Relaxed point defects in TaNb4C4 (I4/m)

Each is one defect in a periodic cell, named by the atoms that it adds and removes. Nearby atoms may have rearranged, and its site needn't be the most stable one. Unless it was free, the lattice is the bulk crystal's, which may come from another functional.

Cl in place of one C atom (C31ClNb32Ta8), relaxed in r2SCAN:
72
Lattice="-6.9982 6.9982 0 6.9982 0 9.0308 13.9963 13.9963 18.0616" pbc="T T T"
C -1.376 4.191 2.245
Nb -4.818 7.744 2.28
Nb 1.345 2.739 4.535
C -2.077 6.319 4.51
Ta 0.003 7.002 4.534
Nb -2.73 8.337 4.522
C 0.69 4.908 4.572
C 4.188 1.4 6.759
Ta 3.516 3.503 6.776
Nb 0.755 4.84 6.758
C 2.828 5.594 6.763
Nb 2.18 7.744 6.754
Nb -0.732 9.168 6.786
C -1.376 11.19 6.788
C 6.329 2.095 9.032
Nb 5.192 4.061 9.032
Nb 2.744 5.664 9.032
C 4.941 6.318 9.032
C 2.096 7.657 9.032
Nb 4.244 8.357 9.032
Nb 1.434 9.592 9.032
Cl 0.521 11.888 9.032
C 8.421 2.812 11.298
Nb 4.868 6.246 11.277
C 4.188 8.41 11.296
Nb 6.243 9.165 11.298
Ta 3.5 10.503 11.285
C 5.594 11.185 11.289
C 2.813 12.593 11.28
Nb 2.159 14.753 11.288
Nb 7.776 4.845 11.498
C 9.098 7.681 13.548
C 6.324 9.084 13.547
Nb 8.344 9.738 13.529
Nb 5.633 11.243 13.54
C 7.688 11.906 13.493
Nb 4.268 15.334 13.542
Nb 9.772 5.67 13.558
C 4.921 13.317 13.554
Nb 7.776 11.844 15.598
Nb 11.866 6.246 15.818
C 11.187 8.41 15.798
C 8.421 9.81 15.797
Ta 10.498 10.503 15.81
C 9.812 12.594 15.814
Nb 9.157 14.753 15.806
Nb 6.242 16.164 15.797
C 5.594 18.183 15.806
Ta 13.968 7.212 18.063
C 13.299 9.159 18.063
Nb 12.688 11.236 18.063
Nb 9.924 12.704 18.063
C 11.938 13.317 18.063
Ta 13.976 13.986 18.063
C 9.084 14.683 18.063
Nb 11.224 15.363 18.063
Nb 8.371 16.772 18.063
C 7.69 18.919 18.063
C 15.413 9.822 20.319
Nb 14.751 11.838 20.337
Nb 11.852 13.244 20.318
C 11.186 15.397 20.336
Nb 13.264 16.165 20.309
Ta 10.514 17.499 20.319
C 9.826 19.59 20.332
Nb 16.771 12.669 22.568
Ta 14 14 22.561
C 16.096 14.68 22.578
C 13.323 16.082 22.579
Nb 12.632 18.241 22.586
Nb 18.85 13.244 24.839
C 15.413 16.82 24.838
